Relaxed structures: amorphous Si34Ga20Te30Se16

A learned potential made each cell by melting and quenching, and DFT then relaxed it at 0 K.

A cell of the glass, with its volume free (20 Ga, 16 Se, 34 Si and 30 Te atoms), relaxed in r2SCAN+rVV10:
100
Lattice="14.2251 0 0 0 14.2251 0 0 0 14.2251" pbc="T T T"
Si 0.35 3.418 0.038
Se 7.988 2.047 0.277
Ga 3.206 6.254 0.261
Ga 1.687 11.484 0.751
Si 12.359 3.68 0.873
Ga 9.75 0.6 1.041
Si 9.202 12.427 1.001
Se 6.913 12.14 1.054
Si 1.385 9.158 1.215
Si 2.056 4.375 1.384
Te 4.019 0.378 1.526
Ga 12.04 7.701 1.52
Ga 12.399 11.085 1.546
Te 14.072 13.234 1.626
Se 3.358 8.226 1.735
Ga 6.532 1.457 2.039
Te 9.457 8.478 2.133
Se 11.523 1.949 2.152
Te 9.201 5.544 2.238
Si 11.813 5.479 2.298
Ga 3.156 2.657 2.572
Se 0.697 5.754 2.723
Se 10.311 11.395 2.782
Te 13.71 9.236 2.973
Se 5.487 3.46 3.123
Si 6.53 12.482 3.322
Te 7.981 0.257 3.912
Ga 4.324 13.422 3.898
Te 6.744 10.181 4.235
Ga 9.382 7.252 4.482
Si 1.989 2.012 4.627
Si 12.124 5.458 4.612
Te 2.615 11.529 4.845
Si 0.208 5.451 4.955
Te 14 0.591 5.073
Ga 5.259 2.85 5.445
Te 7.208 6.274 5.366
Te 10.725 3.552 5.497
Se 11.474 7.421 5.569
Se 3.716 0.899 5.721
Te 3.99 5.237 5.987
Si 1.062 3.595 6.057
Ga 5.073 10.916 6.054
Te 0.892 7.549 6.262
Ga 0.699 12.682 6.466
Te 12.946 10.895 6.589
Se 6.118 13.051 6.698
Te 10.688 14.141 6.77
Si 13.79 2.178 7.123
Ga 5.661 6.947 7.344
Te 6.948 2.742 7.436
Si 11.947 3.57 7.692
Si 2.346 4.469 7.735
Te 8.862 10.905 8.045
Si 11.208 12.032 8.012
Te 5.16 9.379 8.082
Ga 8.995 1.14 8.33
Si 0.977 6.233 8.447
Se 1.341 13.345 8.695
Si 1.015 1.364 8.812
Si 12.994 5.369 8.85
Te 9.075 6.866 8.833
Te 4.947 13.33 8.954
Ga 5.133 1.857 9.189
Si 2.863 2.788 9.241
Te 10.184 3.173 9.425
Te 1.867 9.854 9.667
Si 11.394 6.816 9.836
Se 11.896 9.078 9.786
Si 9.554 9.166 9.819
Ga 7.087 12.107 10
Te 4.943 6.567 10.059
Se 12.191 12.711 10.145
Ga 2.305 7.313 10.231
Te 8.367 0.051 10.685
Te 13.543 1.642 10.713
Ga 13.249 4.268 10.971
Te 6.349 2.66 11.355
Si 2.691 3.544 11.472
Te 6.137 10.434 11.65
Si 4.798 4.568 11.729
Ga 10.368 13.037 11.769
Si 1.101 10.477 11.933
Ga 8.55 9.571 11.997
Si 13.347 11.735 12.06
Si 11.111 6.746 12.218
Se 2.871 1.404 12.437
Si 0.836 4.739 12.375
Si 1.866 6.809 12.555
Te 11.153 4.203 12.807
Te 8.701 7.105 12.848
Si 0.648 1.443 12.947
Se 2.644 11.952 12.871
Se 11.46 0.525 13.172
Si 9.73 11.265 13.221
Si 0.546 8.572 13.294
Si 13.568 13.749 13.389
Si 12.455 8.259 13.458
Si 11.907 10.525 13.463
Te 5.588 5.318 13.978

A cell of the glass, with its volume free (20 Ga, 16 Se, 34 Si and 30 Te atoms), relaxed in r2SCAN+rVV10:
100
Lattice="14.1034 0 0 0 14.1034 0 0 0 14.1034" pbc="T T T"
Ga 2.825 0.185 0.144
Te 8.313 0.068 0.445
Te 11.657 11.807 0.63
Ga 1.693 7.164 0.721
Ga 2.306 11.017 0.66
Se 12.526 1.355 0.808
Si 0.143 2.841 1.129
Si 10.19 6.823 1.166
Te 4.348 12.528 1.485
Te 6.165 3.394 1.566
Si 12.357 7.689 1.576
Ga 3.504 3.636 1.842
Ga 11.33 3.176 1.935
Te 7.559 10.38 1.882
Ga 9.443 12.141 1.867
Se 1.959 1.62 1.98
Si 12.56 9.982 2.065
Te 5.161 7.077 2.458
Te 0.866 10.45 2.76
Si 13.243 4.264 2.869
Ga 8.033 0.773 2.98
Si 8.741 6.599 3.127
Si 6.739 5.24 3.187
Si 1.764 6.867 3.205
Si 13.509 6.627 3.32
Se 9.599 2.585 3.544
Si 2.538 4.632 3.789
Si 8.085 8.84 3.794
Te 5.636 0.733 3.946
Se 13.18 0.125 4.295
Te 9.368 13.046 4.445
Si 0.582 3.586 4.55
Si 5.874 8.443 4.49
Te 4.222 10.318 4.646
Te 11.963 10.286 4.556
Ga 11.072 0.999 4.876
Se 9.983 5.643 4.875
Ga 2.374 8.361 5.024
Si 5.968 4.801 5.439
Si 12.902 7.785 5.38
Si 9.686 9.493 5.421
Si 0.465 1.455 5.511
Te 2.456 14.046 5.457
Si 3.741 3.958 5.734
Si 10.617 7.432 6.185
Si 5.917 1.175 6.348
Si 5.749 6.974 6.319
Te 0.049 5.109 6.541
Se 0.437 8.812 6.549
Te 7.62 3.14 6.647
Si 3.715 1.743 6.69
Si 3.511 7.374 6.875
Se 11.486 2.295 7.042
Si 2.558 5.324 7.18
Ga 9.379 10.768 7.527
Se 6.015 13.348 7.531
Si 13.766 1.81 7.737
Te 6.748 10.291 7.895
Se 9.355 13.276 7.975
Si 7.1 7.781 8.051
Si 9.454 7.399 8.253
Ga 11.29 0.438 8.715
Te 13.643 13.548 8.737
Se 3.188 1.08 8.904
Ga 3.272 8.157 9.111
Ga 7.28 4.026 9.209
Te 10.627 9.345 9.333
Si 2.179 4.845 9.399
Te 2.469 10.609 9.364
Si 5.222 0.169 9.48
Si 0.323 3.341 9.61
Si 5.54 7.533 9.808
Se 9.296 5.712 9.85
Te 12.474 4.842 10.096
Se 6.899 1.506 10.325
Se 1.605 6.83 10.334
Se 3.961 3.833 10.429
Ga 8.802 13.977 10.357
Si 5.67 5.29 10.481
Ga 7.034 10.768 10.512
Te 10.458 1.838 10.778
Te 4.954 12.37 11.242
Se 0.756 2.045 11.563
Se 6.512 8.633 11.609
Ga 1.693 9.996 11.726
Ga 8.313 6.907 11.849
Te 9.009 11.848 11.768
Ga 12.64 0.228 12.17
Te 13.34 9.423 12.197
Ga 12.993 5.369 12.619
Te 6.78 5.018 12.715
Te 4.555 1.645 13.032
Te 1.166 12.642 13.038
Si 0.607 3.751 13.155
Te 9.776 8.391 13.335
Te 3.329 8.921 13.543
Ga 5.833 13.549 13.558
Te 2.831 4.937 13.691
Si 13.622 7.426 13.717
Te 10.551 4.639 13.977

A cell of the glass, with its volume free (20 Ga, 16 Se, 34 Si and 30 Te atoms), relaxed in r2SCAN+rVV10:
100
Lattice="14.1151 0 0 0 14.1151 0 0 0 14.1151" pbc="T T T"
Si 3.349 11.617 0.091
Ga 5.119 0.888 0.468
Te 13.391 5.996 0.508
Si 3.321 2.399 0.932
Si 1.515 0.903 1.04
Se 3.944 9.631 0.958
Ga 8.087 1.748 1.744
Te 12.506 12.012 1.75
Si 9.477 9.537 1.937
Te 2.191 12.788 2.007
Si 9.795 5.629 2.123
Te 6.328 7.41 2.159
Se 7.882 11.259 2.218
Se 13.965 1.799 2.288
Ga 5.815 9.983 2.325
Te 10.358 0.82 2.434
Te 7.517 4.241 2.363
Te 6.122 0.136 2.812
Si 8.732 7.562 3.013
Te 3.533 3.627 3.186
Si 11.264 10.357 3.208
Se 11.342 4.805 3.531
Te 12.955 8.476 3.616
Te 2.522 7.247 3.932
Ga 1.316 2.33 4.128
Ga 4.713 1.552 4.451
Ga 5.089 7.575 4.58
Te 5.418 10.241 4.918
Ga 10.037 1.146 4.974
Se 10.423 11.287 5.083
Te 2.502 0.267 5.23
Si 8.795 7.345 5.393
Se 13.984 3.425 5.723
Ga 10.366 5.442 5.694
Te 7.956 13.674 5.735
Se 9.106 3.208 5.855
Si 13.707 8.863 5.978
Si 1.266 7.182 6.13
Se 0.827 10.983 6.11
Te 12.303 -0.001 6.178
Te 6.607 6.369 6.263
Ga 3.255 10.408 6.407
Ga 9.669 9.368 6.465
Te 5.906 1.811 6.814
Te 3.794 4.047 7.353
Ga 0.301 5.298 7.352
Ga 3.237 1.418 7.539
Si 11.853 8.928 7.482
Ga 13.588 1.849 7.596
Si 11.968 5.412 7.576
Te 3.046 8.085 7.748
Te 4.511 12.234 7.708
Si 8.916 12.993 7.991
Ga 9.186 2.6 8.221
Si 11.253 12.985 8.241
Te 8.303 10.595 8.459
Si 0.469 11.09 8.467
Si 12.291 10.913 8.591
Te 11.69 3.253 8.932
Si 1.363 1.005 8.985
Si 12.037 7.183 9.1
Se 8.253 0.616 9.323
Te 7.571 4.296 9.285
Si 1.342 9.08 9.432
Si 1.133 5.331 9.713
Si 1.364 12.91 9.705
Ga 3.56 4.982 9.953
Si 3.512 12.047 9.979
Si 0.009 7.326 10.336
Te 11.787 0.103 10.434
Se 10.111 7.364 10.481
Se 12.068 10.287 10.78
Se 4.982 8.834 10.887
Si 2.971 9.933 10.872
Te 5.372 13.34 11.034
Ga 1.657 2.139 11.083
Ga 9.072 5.15 11.131
Se 4.009 2.933 11.412
Si 4.748 6.595 11.44
Te 0.036 4.011 11.574
Si 12.396 12.241 11.911
Si 0.568 12.542 11.896
Te 7.886 9.894 12.515
Te 7.066 6.309 12.644
Si 13.485 7.683 12.662
Si 1.794 10.73 12.73
Te 10.331 3.66 12.828
Ga 11.077 7.794 12.775
Se 0.737 0.587 12.93
Te 3.043 6.371 13.336
Te 9.334 13.596 13.303
Se 7.139 1.921 13.549
Si 3.932 4.032 13.52
Si 5.151 12.904 13.509
Si 10.018 9.698 13.769
Si 11.038 11.843 13.801
Se 0.516 9.264 13.942
Ga 7.353 11.973 13.908
Ga 6.32 4.172 14.019
Si 10.884 5.755 14.113

A cell of the glass, with its volume free (20 Ga, 16 Se, 34 Si and 30 Te atoms), relaxed in r2SCAN+rVV10:
100
Lattice="14.3532 0 0 0 14.3532 0 0 0 14.3532" pbc="T T T"
Ga 3.734 5.238 0.026
Si 4.74 12.727 0.332
Te 9.944 3.212 0.681
Ga 12.363 1.989 0.768
Si 3.164 9.301 1.004
Se 12.491 14.014 1.038
Si 6.79 12.216 1.31
Ga 6.649 7.015 1.463
Se 8.665 8.581 1.622
Si 3.782 1.863 1.811
Ga 2.744 12.978 1.805
Ga 10.544 13.03 1.976
Si 5.049 8.641 2.199
Te 3.451 4.29 2.415
Ga 6.85 10.139 2.428
Se 13.513 3.4 2.517
Ga 11.311 4.52 2.563
Te 1.734 10.672 2.595
Te 6.154 1.77 2.705
Si 6.912 13.765 3.063
Se 11.256 11.169 3.321
Te 2.291 0.616 3.398
Te 11.684 6.946 3.547
Se 9.124 14.223 3.657
Te 7.33 5.548 3.761
Ga 9.081 7.564 3.759
Se 10.285 3.039 4.237
Se 4.2 8.079 4.287
Ga 12.598 2.434 4.607
Si 7.44 10.943 4.566
Ga 9.544 12.012 4.733
Se 5.921 12.701 4.935
Te 12.862 14.263 4.861
Si 5.986 7.145 5.289
Ga 12.282 6.056 6.038
Te 7.94 8.798 5.973
Te 0.868 11.896 6.111
Te 6.85 2.8 6.345
Te 13.902 3.874 6.448
Te 1.471 7.448 6.503
Ga 9.419 3.125 6.554
Te 12.333 9.854 6.718
Se 5.186 6.071 7.074
Te 2.724 13.697 7.118
Si 11.9 14.253 7.183
Te 9.974 5.69 7.264
Si 13.473 7.697 7.299
Ga 1.901 9.839 7.416
Te 10.05 12.471 7.382
Ga 6.575 0.627 7.626
Si 10.933 1.884 7.955
Te 4.57 10.202 7.982
Si 12.669 3.229 8.695
Si 13.375 13.205 8.695
Ga 5.482 7.747 8.794
Ga 8.33 13.938 8.776
Si 12.964 10.877 8.982
Si 1.282 13.78 9.18
Si 11.516 5.194 9.255
Se 4.931 0.898 9.373
Si 12.959 7.009 9.532
Si 0.772 10.096 9.5
Si 9.468 1.523 9.718
Te 7.88 7.636 9.749
Te 8.119 3.722 10.033
Se 1.701 1.446 10.153
Si 4.17 11.456 10.214
Se 0.582 6.154 10.333
Si 1.869 11.899 10.513
Ga 13.799 2.058 10.625
Te 11.045 10.406 10.588
Se 4.375 6.49 10.685
Se 7.529 12.578 10.69
Si 5.336 13.451 10.716
Si 1.113 8.322 10.944
Si 10.18 4.79 11.112
Te 12.668 14.038 11.154
Si 12.085 8.244 11.395
Si 10.464 0.873 11.704
Ga 6.552 7.038 11.892
Si 3.203 8.091 11.884
Si 4.532 9.983 11.976
Te 3.071 3.507 12.52
Ga 8.639 13.962 12.524
Ga 11 3.1 12.556
Te 10.318 6.869 12.625
Si 14.035 8.702 12.719
Si 1.573 11.869 12.854
Te 13.578 3.289 13.034
Si 5.006 14.289 12.961
Te 6.966 1.456 13.122
Te 6.644 9.347 13.119
Se 13.908 10.89 13.458
Si 3.353 1.372 13.785
Si 3.544 10.964 13.777
Te 6.521 5.254 13.869
Te 1.258 14.169 14.021
Si 2.577 7.386 14.081
Se 0.267 7.08 14.25
Te 8.978 12.088 14.346

A cell of the glass, with its volume free (20 Ga, 16 Se, 34 Si and 30 Te atoms), relaxed in r2SCAN+rVV10:
100
Lattice="14.2181 0 0 0 14.2181 0 0 0 14.2181" pbc="T T T"
Te 7.038 10.864 0.19
Te 8.664 2.721 0.275
Ga 2.627 12.02 0.355
Si 8.753 7.138 0.97
Si 0.338 0.354 1.512
Te 12.696 6.728 1.491
Te 0.491 10.525 1.636
Se 11.003 0.537 1.735
Si 12.851 1.943 1.669
Te 2.847 1.114 1.897
Se 6.641 7.629 1.854
Si 10.355 11.176 2.245
Te 5.792 3.753 2.331
Te 4.17 11.572 2.353
Si 8.026 11.65 2.38
Se 2.217 5.139 2.533
Si 10.43 7.246 2.593
Si 13.97 12.677 2.812
Se 7.643 13.834 2.893
Si 11.653 12.959 3.006
Si 3.462 3.238 3.168
Ga 13.926 5.207 3.387
Si 6.431 6.014 3.476
Si 10.594 9.3 3.606
Ga 3.269 13.46 3.841
Te 13.069 2.895 4.013
Se 10.142 5.579 4.143
Se 6.984 10.612 4.255
Si 1.146 12.748 4.676
Si 2.565 5.479 4.841
Te 12.767 9.501 4.837
Si 8.209 6.588 4.919
Te 4.577 7.154 4.943
Ga 8.714 9.058 5.091
Ga 6.927 13.018 5.063
Te 8.1 2.528 5.255
Te 0.514 6.773 5.351
Te 11.098 12.865 5.447
Te 3.228 3.176 5.667
Te 1.939 10.612 5.783
Te 4.694 14.064 5.839
Ga 9.754 0.728 6.183
Te 0.564 14.178 6.791
Si 7.862 5.883 7.111
Si 11.882 9.222 7.209
Si 9.544 9.462 7.311
Si 5.721 6.829 7.365
Te 7.909 13.526 7.511
Te 11.515 2.185 7.617
Si 7.818 3.557 7.559
Te 11.74 6.565 7.599
Si 0.925 11.846 7.776
Te 5.35 9.177 8.036
Si 9.354 7.315 8.248
Se 4.439 5.246 8.553
Ga 9.152 11.462 8.597
Ga 13.226 10.602 8.693
Ga 12.939 0.363 8.916
Si 5.955 3.411 9
Ga 9.425 2.6 9.128
Te 4.419 1.464 9.158
Se 1.217 7.684 9.251
Te 2.766 12.486 9.409
Te 11.539 12.395 9.694
Te 0.167 4.188 9.79
Ga 12.158 5.738 10.098
Ga 6.697 8.853 10.271
Si 8.57 7.344 10.39
Si 0.206 9.419 10.415
Te 8.81 0.596 10.7
Si 14.007 1.675 10.812
Se 10.331 4.15 10.763
Si 1.621 6.14 10.904
Te 7.78 11.175 10.851
Ga 4.013 5.963 10.984
Si 6.706 3.806 11.216
Ga 1.723 11.038 11.294
Ga 5.14 12.53 11.268
Si 8.434 5.367 11.588
Se 10.133 8.588 11.631
Ga 3.915 1.794 11.718
Si 11.905 7.032 12.104
Se 12.229 1.59 12.199
Te 5.413 7.716 12.243
Si 1.607 1.478 12.356
Si 7.521 1.931 12.378
Se 4.731 4.08 12.405
Si 13.562 8.598 12.381
Se 13.984 12.443 12.378
Se 3.533 10.708 12.813
Te 1.2 7.074 13.198
Te 5.634 0.501 13.31
Se 1.21 3.391 13.574
Si 11.659 5.326 13.728
Si 1.157 13.76 13.701
Ga 12.978 3.258 13.805
Ga 13.164 10.527 13.766
Ga 9.208 5.2 13.867
Ga 9.037 9.192 13.908
Se 10.766 11.036 14.163

A cell of the glass, with its volume free (20 Ga, 16 Se, 34 Si and 30 Te atoms), relaxed in r2SCAN+rVV10:
100
Lattice="14.0406 0 0 0 14.0406 0 0 0 14.0406" pbc="T T T"
Te 8.465 5.993 0.128
Ga 11.455 8.394 0.116
Se 4.107 5.225 0.25
Te 11.508 12.429 0.377
Ga 0.375 5.254 0.49
Te 7.693 0.131 0.718
Si 2.287 6.722 0.726
Si 9.788 1.648 0.891
Si 7.028 7.897 1.11
Si 11.848 0.64 1.314
Te 11.996 6.053 1.284
Ga 9.235 11.401 1.29
Te 4.439 11.02 1.356
Se 10.663 9.456 2.114
Te 2.128 0.036 2.511
Se 5.404 2.495 2.469
Se 9.36 3.19 2.528
Te 0.863 3.541 2.499
Si 4.59 4.604 2.453
Te 0.021 10.484 2.71
Ga 8.536 8.584 2.906
Ga 2.41 11.438 2.918
Si 2.552 7.233 3.031
Se 6.226 6.083 3.099
Ga 5.388 10.011 3.494
Si 2.612 4.981 3.647
Si 12.747 6.803 3.644
Te 7.922 11.071 3.676
Te 12.117 0.56 3.818
Si 0.55 8.253 3.752
Si 11.207 2.918 3.963
Si 4.749 7.703 3.96
Ga 13.043 4.475 4.269
Se 9.028 7.104 4.734
Si 5.312 2.205 4.76
Te 6.772 0.253 5.149
Si 11.143 7.82 5.131
Se 3.564 10.811 5.102
Te 2.972 1.598 5.596
Si 2.443 4.073 5.806
Te 11.241 10.318 5.772
Te 9.887 3.261 6.102
Si 0.709 8.537 6.054
Te 6.326 4.057 6.164
Si 4.552 7.446 6.295
Si 0.193 4.382 6.383
Si 2.87 9.053 6.604
Te 0.322 12.798 6.661
Se 7.383 10.051 6.802
Si 4.198 5.191 6.888
Si 13.545 10.367 6.883
Ga 0.099 6.594 7.343
Te 11.434 6.664 7.445
Te 10.697 13.571 7.598
Ga 6.206 0.52 7.708
Si 11.236 2.1 7.836
Ga 6.173 8.252 7.921
Te 4.561 12.378 7.89
Te 13.735 2.454 7.965
Te 7.906 6.261 8.522
Ga 2.106 12.867 8.587
Si 8.29 13.506 8.62
Si 7.777 11.231 8.685
Ga 2.771 9.029 9.084
Ga 11.031 8.578 9.214
Si 13.135 10.287 9.211
Ga 4.902 1.905 9.28
Te 4.075 4.575 9.413
Se 10.01 2.906 9.592
Te 1.118 6.917 9.802
Ga 11.936 12.325 9.771
Si 4.991 8.935 9.935
Te 2.378 1.057 9.993
Si 9.179 9.969 9.979
Ga 5.701 11.221 9.972
Si 6.327 5.548 10.314
Te 1.378 10.967 10.325
Si 8.861 13.616 10.893
Te 12.807 0.474 11.039
Se 11.292 6.649 10.971
Ga 13.223 8.253 10.989
Si 10.424 1.347 11.239
Se 10.115 11.647 11.381
Si 5.875 2.063 11.521
Si 6.02 7.563 11.497
Se 7.261 3.881 11.598
Si 8.134 8.639 11.603
Se 5.323 12.605 12.105
Si 7.053 0.14 12.255
Ga 3.351 0.153 12.297
Te 0.262 3.586 12.533
Si 9.844 7.526 12.656
Se 10.208 2.815 12.989
Te 13.477 9.589 13.13
Se 4.337 2.09 13.213
Se 2.788 8.329 13.284
Te 7.506 10.143 13.611
Ga 13.612 1.378 13.736
Ga 5.069 7.598 13.726
Te 1.406 13.354 13.929
